Relaxed structures from a DFT study of GaMe3 adsorbed on bare bixbyite In2O3(111)

They can include metastable forms and reference structures, such as a clean host or a free molecule. Learned potentials proposed many of the starting structures, and made any amorphous part.

A slab (C3GaH9In48O72), relaxed in r2SCAN+rVV10 with the first 40 atoms held:
133
Lattice="14.3236 0 0 -7.1618 12.4046 0 0 0 29" pbc="T T F"
O -0.072 6.263 5
O 1.769 9.211 5
O -1.705 9.331 5
O 3.417 6.011 5.369
O -3.668 6.436 5.37
O 0.243 12.359 5.369
O 10.505 0.03 5.508
O 8.788 2.981 5.468
O 1.933 3.287 5.507
O 5.347 3.3 5.468
O 7.343 6.12 5.468
O 9.039 9.083 5.508
In -0.003 8.268 5.784
In 6.966 1.944 5.857
In 9.152 5.06 5.857
In 5.36 5.396 5.857
In -1.804 5.543 5.966
In 3.259 8.071 5.965
In -1.462 11.191 5.966
In 10.611 2.016 6.104
In 3.6 2.203 6.105
In 1.517 5.307 6.093
In 7.268 8.181 6.105
In -3.327 8.433 6.094
In 1.802 11.065 6.093
In 0.326 2.225 6.333
In -5.4 11.005 6.333
In 5.066 11.575 6.333
O 1.904 0.682 6.372
O 12.775 1.308 6.37
O 6.798 10.41 6.373
O 5.116 0.781 6.595
O 11.085 4.04 6.595
O 5.277 7.579 6.595
O -0.346 4.232 6.854
O 3.665 9.989 6.854
O -3.326 10.585 6.854
O 1.596 7.308 7.069
O -1.633 7.364 7.07
O 0.03 10.133 7.069
O 7.224 2.193 7.954
O 5.441 5.045 7.951
O 8.802 5.142 7.955
O 10.519 1.806 8.229
O 3.475 2.393 8.226
O 7.486 8.205 8.238
O 1.925 4.868 8.371
O -3.921 8.296 8.364
O 1.984 11.636 8.376
O 0.307 1.994 8.463
O -5.599 11.149 8.47
O 5.319 11.661 8.486
In 5.36 1.294 8.742
In 2.051 0.837 8.785
In 12.582 1.356 8.805
In 10.528 3.982 8.752
In 5.603 7.129 8.756
In 6.901 10.207 8.932
In -0.011 4.141 8.972
In 7.154 4.126 8.965
In -3.61 10.325 8.987
In 3.596 10.334 8.98
In 1.732 6.91 9.12
In -2.059 7.445 9.116
In 0.301 10.447 9.12
In 8.72 1.136 9.19
In 3.79 4.288 9.185
In 8.962 6.965 9.177
O -0.319 6.283 9.477
O 1.882 8.996 9.481
O -1.59 9.542 9.49
O -1.936 3.386 9.577
O 5.214 9.043 9.622
O -3.245 12.385 9.55
O 6.831 0.062 9.711
O 10.866 5.868 9.693
O 3.801 6.469 9.712
O 5.508 3.105 9.983
O 8.866 3.204 9.984
O 7.068 6.039 9.969
O 1.63 0.911 10.835
O 12.71 0.952 10.856
O 7.286 10.473 11.015
O 0.321 4.04 11.095
O -3.887 10.163 11.124
O 3.5 10.671 11.102
O 3.219 4.229 11.329
O 9.17 7.422 11.273
O 9.048 0.679 11.351
In -0.352 6.053 11.61
O 1.529 6.955 11.569
O -1.934 7.593 11.565
In 2.08 9.096 11.618
In -1.809 9.674 11.624
O 0.341 10.254 11.579
In 7.065 0.073 11.839
In -1.535 2.967 11.847
In 10.695 6.066 11.828
In 3.704 6.251 11.843
In -3.789 12.294 11.753
In 5.379 9.565 11.876
In 11.059 0.178 11.98
In 1.787 2.735 11.954
In 14.3 0.012 12.051
In 8.96 2.857 12.087
In 5.168 3.202 12.082
In 7.338 6.279 12.068
In 8.723 9.334 12.26
O -1.958 4.985 12.433
O -1.881 11.607 12.446
O 6.974 2.131 12.476
O 8.963 4.94 12.484
O 5.507 5.258 12.487
O 3.786 8.232 12.458
O 3.65 1.847 12.581
O 10.908 2.236 12.582
O 6.836 8.219 12.576
O 0.066 1.992 12.931
O 5.415 11.451 12.927
O -5.414 11.673 13.078
C -4.632 8.898 14.19
H -4.413 7.836 14.335
H -3.703 9.463 14.31
H -2.756 12.055 14.756
Ga -5.295 11.925 14.899
H 8.998 9.181 14.989
H 6.584 11.269 15.134
C -3.497 12.347 15.501
H 3.746 1.022 15.646
C 7.31 11.762 15.783
H 14.095 0.36 16
H -3.277 11.858 16.451
H 7.399 11.22 16.726

A slab (C3GaH9In48O72), relaxed in r2SCAN+rVV10 with the first 40 atoms held:
133
Lattice="14.3236 0 0 -7.1618 12.4046 0 0 0 29" pbc="T T F"
O -0.072 6.263 5
O 1.769 9.211 5
O -1.705 9.331 5
O 3.417 6.011 5.369
O -3.668 6.436 5.37
O 0.243 12.359 5.369
O 10.505 0.03 5.508
O 8.788 2.981 5.468
O 1.933 3.287 5.507
O 5.347 3.3 5.468
O 7.343 6.12 5.468
O 9.039 9.083 5.508
In -0.003 8.268 5.784
In 6.966 1.944 5.857
In 9.152 5.06 5.857
In 5.36 5.396 5.857
In -1.804 5.543 5.966
In 3.259 8.071 5.965
In -1.462 11.191 5.966
In 10.611 2.016 6.104
In 3.6 2.203 6.105
In 1.517 5.307 6.093
In 7.268 8.181 6.105
In -3.327 8.433 6.094
In 1.802 11.065 6.093
In 0.326 2.225 6.333
In -5.4 11.005 6.333
In 5.066 11.575 6.333
O 1.904 0.682 6.372
O 12.775 1.308 6.37
O 6.798 10.41 6.373
O 5.116 0.781 6.595
O 11.085 4.04 6.595
O 5.277 7.579 6.595
O -0.346 4.232 6.854
O 3.665 9.989 6.854
O -3.326 10.585 6.854
O 1.596 7.308 7.069
O -1.633 7.364 7.07
O 0.03 10.133 7.069
O 7.224 2.193 7.955
O 5.441 5.044 7.951
O 8.802 5.142 7.954
O 10.519 1.806 8.229
O 3.475 2.393 8.226
O 7.485 8.205 8.238
O 1.925 4.868 8.371
O -3.921 8.296 8.363
O 1.984 11.636 8.376
O 0.307 1.994 8.463
O -5.599 11.149 8.469
O 5.319 11.661 8.485
In 5.36 1.294 8.742
In 2.051 0.837 8.786
In 12.581 1.356 8.805
In 10.528 3.982 8.752
In 5.603 7.129 8.756
In 6.901 10.206 8.931
In -0.011 4.14 8.972
In 7.154 4.126 8.965
In -3.609 10.325 8.987
In 3.596 10.334 8.979
In 1.732 6.91 9.12
In -2.059 7.445 9.116
In 0.301 10.447 9.12
In 8.72 1.136 9.19
In 3.79 4.288 9.185
In 8.962 6.965 9.177
O -0.32 6.283 9.477
O 1.881 8.996 9.481
O -1.59 9.542 9.49
O -1.936 3.386 9.577
O 5.213 9.043 9.622
O -3.246 12.385 9.551
O 6.831 0.062 9.711
O 10.866 5.868 9.692
O 3.801 6.469 9.712
O 5.508 3.105 9.983
O 8.866 3.204 9.984
O 7.068 6.039 9.969
O 1.63 0.91 10.836
O 12.709 0.952 10.855
O 7.286 10.471 11.014
O 0.321 4.039 11.095
O -3.886 10.162 11.124
O 3.499 10.671 11.102
O 3.219 4.228 11.329
O 9.169 7.422 11.272
O 9.048 0.679 11.351
In -0.352 6.053 11.61
O 1.529 6.955 11.569
O -1.934 7.593 11.565
In 2.081 9.096 11.617
In -1.809 9.674 11.624
O 0.341 10.253 11.579
In 7.065 0.072 11.839
In -1.536 2.967 11.846
In 10.695 6.066 11.827
In 3.703 6.251 11.843
In -3.79 12.293 11.754
In 5.379 9.565 11.876
In 11.059 0.177 11.98
In 1.787 2.734 11.955
In 14.298 0.01 12.05
In 8.96 2.857 12.087
In 5.167 3.202 12.082
In 7.338 6.279 12.068
In 8.724 9.334 12.259
O -1.958 4.985 12.432
O -1.881 11.607 12.447
O 6.973 2.131 12.476
O 8.963 4.94 12.484
O 5.507 5.259 12.487
O 3.786 8.232 12.458
O 3.65 1.847 12.58
O 10.908 2.236 12.582
O 6.838 8.22 12.58
O 0.064 1.991 12.93
O 5.415 11.45 12.926
O -5.416 11.665 13.076
C -4.618 8.892 14.183
H -4.391 7.83 14.321
H -3.691 9.461 14.302
H -2.769 12.07 14.765
Ga -5.303 11.88 14.902
H 9.016 9.163 14.99
H 6.666 10.977 15.198
C -3.518 12.344 15.51
H 3.7 1.02 15.655
H 13.957 0.22 15.79
C 7.3 11.656 15.769
H -3.289 11.859 16.46
H 7.406 11.298 16.794

A slab (C3GaH9In48O72), relaxed in r2SCAN+rVV10 with the first 40 atoms held:
133
Lattice="14.3236 0 0 -7.1618 12.4046 0 0 0 29" pbc="T T F"
O -0.072 6.263 5
O 1.769 9.211 5
O -1.705 9.331 5
O 3.417 6.011 5.369
O -3.668 6.436 5.37
O 0.243 12.359 5.369
O 10.505 0.03 5.508
O 8.788 2.981 5.468
O 1.933 3.287 5.507
O 5.347 3.3 5.468
O 7.343 6.12 5.468
O 9.039 9.083 5.508
In -0.003 8.268 5.784
In 6.966 1.944 5.857
In 9.152 5.06 5.857
In 5.36 5.396 5.857
In -1.804 5.543 5.966
In 3.259 8.071 5.965
In -1.462 11.191 5.966
In 10.611 2.016 6.104
In 3.6 2.203 6.105
In 1.517 5.307 6.093
In 7.268 8.181 6.105
In -3.327 8.433 6.094
In 1.802 11.065 6.093
In 0.326 2.225 6.333
In -5.4 11.005 6.333
In 5.066 11.575 6.333
O 1.904 0.682 6.372
O 12.775 1.308 6.37
O 6.798 10.41 6.373
O 5.116 0.781 6.595
O 11.085 4.04 6.595
O 5.277 7.579 6.595
O -0.346 4.232 6.854
O 3.665 9.989 6.854
O -3.326 10.585 6.854
O 1.596 7.308 7.069
O -1.633 7.364 7.07
O 0.03 10.133 7.069
O 7.218 2.202 7.965
O 5.456 5.043 7.963
O 8.805 5.161 7.968
O 10.523 1.816 8.248
O 3.475 2.387 8.24
O 7.485 8.198 8.243
O 1.927 4.868 8.395
O -3.912 8.295 8.388
O 1.977 11.641 8.396
O 0.303 1.989 8.483
O -5.601 11.141 8.489
O 5.276 11.677 8.49
In 10.521 3.998 8.746
In 5.602 7.104 8.736
In 2.059 0.827 8.778
In 5.349 1.286 8.752
In 12.582 1.359 8.791
In 6.846 10.205 8.772
In 0 4.141 8.972
In 7.162 4.135 8.982
In -3.573 10.332 8.978
In 3.565 10.334 8.968
In 1.745 6.919 9.117
In -2.045 7.431 9.116
In 0.292 10.456 9.116
In 8.698 1.154 9.175
In 3.806 4.287 9.178
In 8.972 6.974 9.198
O -0.304 6.268 9.529
O 1.882 9.009 9.536
O -1.568 9.518 9.523
O -1.939 3.382 9.6
O 5.169 9.017 9.56
O -3.268 12.383 9.606
O 6.814 0.057 9.727
O 10.861 5.875 9.743
O 3.802 6.47 9.731
O 5.52 3.106 10.005
O 8.873 3.227 10.005
O 7.091 6.071 10.008
O 12.748 0.943 10.916
O 1.623 0.955 10.858
O 7.07 10.52 10.873
O 0.307 3.975 11.149
O -3.854 10.103 11.118
O 3.592 10.688 11.156
O 9.019 0.709 11.33
O 3.259 4.234 11.328
O 9.181 7.487 11.362
O 1.555 6.948 11.642
O -1.917 7.577 11.648
O 0.362 10.284 11.64
In -0.328 6.058 11.664
In 2.067 9.097 11.668
In 5.356 9.46 11.73
In -1.766 9.657 11.658
In -1.6 3.009 11.781
In -3.815 12.247 11.847
In 7.033 0.084 11.859
In 10.994 0.232 11.898
In 1.858 2.768 11.913
In 10.722 6.085 11.873
In 3.703 6.252 11.862
In -7.102 12.385 11.944
In 8.626 9.469 11.979
In 8.933 2.891 12.1
In 5.184 3.212 12.102
In 7.354 6.309 12.107
O 6.972 2.137 12.525
O -1.932 4.971 12.495
O 8.986 4.973 12.526
O 5.522 5.294 12.522
O 3.806 8.249 12.49
O -1.902 11.586 12.482
O 3.635 1.845 12.619
O 10.905 2.228 12.619
O 6.915 8.327 12.618
O -5.517 11.377 12.929
O 0.052 1.977 13.045
O 5.434 11.511 13.07
C 5.532 11.383 14.489
H 6.528 11.027 14.767
Ga 0.001 1.975 14.898
H 11.879 2.608 14.947
H 4.791 10.67 14.863
H 5.342 12.348 14.981
H 1.669 0.129 15.149
H 2.465 1.678 15.323
H -1.44 3.978 15.377
C -1.576 2.905 15.54
C 1.578 1.112 15.619
H 12.559 2.731 16.599
H 1.556 1.017 16.704

A slab (C3GaH9In48O72), relaxed in r2SCAN+rVV10 with the first 40 atoms held:
133
Lattice="14.3236 0 0 -7.1618 12.4046 0 0 0 29" pbc="T T F"
O -0.072 6.263 5
O 1.769 9.211 5
O -1.705 9.331 5
O 3.417 6.011 5.369
O -3.668 6.436 5.37
O 0.243 12.359 5.369
O 10.505 0.03 5.508
O 8.788 2.981 5.468
O 1.933 3.287 5.507
O 5.347 3.3 5.468
O 7.343 6.12 5.468
O 9.039 9.083 5.508
In -0.003 8.268 5.784
In 6.966 1.944 5.857
In 9.152 5.06 5.857
In 5.36 5.396 5.857
In -1.804 5.543 5.966
In 3.259 8.071 5.965
In -1.462 11.191 5.966
In 10.611 2.016 6.104
In 3.6 2.203 6.105
In 1.517 5.307 6.093
In 7.268 8.181 6.105
In -3.327 8.433 6.094
In 1.802 11.065 6.093
In 0.326 2.225 6.333
In -5.4 11.005 6.333
In 5.066 11.575 6.333
O 1.904 0.682 6.372
O 12.775 1.308 6.37
O 6.798 10.41 6.373
O 5.116 0.781 6.595
O 11.085 4.04 6.595
O 5.277 7.579 6.595
O -0.346 4.232 6.854
O 3.665 9.989 6.854
O -3.326 10.585 6.854
O 1.596 7.308 7.069
O -1.633 7.364 7.07
O 0.03 10.133 7.069
O 7.242 2.192 7.962
O 5.462 5.04 7.959
O 8.813 5.157 7.964
O 10.529 1.814 8.245
O 7.491 8.193 8.241
O 3.469 2.376 8.252
O 1.933 4.871 8.386
O -3.915 8.305 8.411
O 1.966 11.641 8.387
O 0.312 1.984 8.504
O -5.593 11.144 8.484
O 5.276 11.681 8.486
In 5.379 1.297 8.733
In 10.521 3.997 8.739
In 5.606 7.113 8.744
In 2.045 0.82 8.786
In 12.578 1.352 8.799
In 6.84 10.198 8.764
In 7.174 4.124 8.968
In 0.003 4.153 8.96
In -3.604 10.327 8.992
In 3.556 10.339 8.969
In 1.752 6.922 9.118
In -2.045 7.439 9.119
In 0.278 10.459 9.119
In 8.727 1.144 9.198
In 3.813 4.29 9.169
In 8.973 6.966 9.201
O -0.306 6.278 9.52
O 1.86 9.011 9.525
O -1.935 3.388 9.575
O 5.16 9.03 9.553
O -1.615 9.55 9.553
O -3.246 12.388 9.569
O 6.827 0.067 9.749
O 10.869 5.874 9.735
O 3.811 6.466 9.725
O 5.529 3.1 9.994
O 8.884 3.216 10.007
O 7.106 6.045 9.986
O 7.119 10.522 10.825
O 12.759 0.965 10.924
O 1.642 0.836 10.956
O 0.317 3.973 11.115
O 3.547 10.698 11.133
O -3.936 10.241 11.243
O 3.27 4.233 11.317
O 9.086 0.697 11.362
O 9.225 7.492 11.355
O 1.562 6.939 11.61
O -1.916 7.593 11.642
O 0.357 10.269 11.64
In -1.619 3.023 11.735
In -0.317 6.065 11.652
In 2.07 9.096 11.659
In -1.772 9.665 11.691
In -3.646 12.344 11.719
In 5.326 9.527 11.752
In 7.112 0.072 11.877
In 1.871 2.766 11.868
In 10.734 6.085 11.869
In 3.72 6.259 11.858
In 11.062 0.185 12.027
In 8.557 9.417 11.998
In 7.151 12.333 11.977
In 8.977 2.87 12.106
In 5.223 3.216 12.093
In 7.359 6.248 12.079
O 6.845 8.229 12.416
O 7.003 2.132 12.514
O -1.914 4.979 12.472
O 9.006 4.959 12.509
O 5.524 5.272 12.52
O 3.794 8.247 12.475
O -1.848 11.605 12.494
O 3.661 1.855 12.588
O 10.941 2.233 12.635
O 0.095 2.049 13.02
O 5.454 11.409 13.055
O -6.123 11.042 13.343
H 0.012 3.654 14.342
C 0.014 2.558 14.363
H 5.436 8.563 14.611
Ga 6.684 10.856 14.582
H -0.909 2.225 14.835
H 0.861 2.211 14.955
H 7.096 8.38 15.152
C 6.227 9.04 15.189
H 0.52 0.38 16.017
H 13.073 0.458 16.04
C 6.77 12.19 16.028
H 5.903 9.12 16.23
H 6.754 11.626 16.963
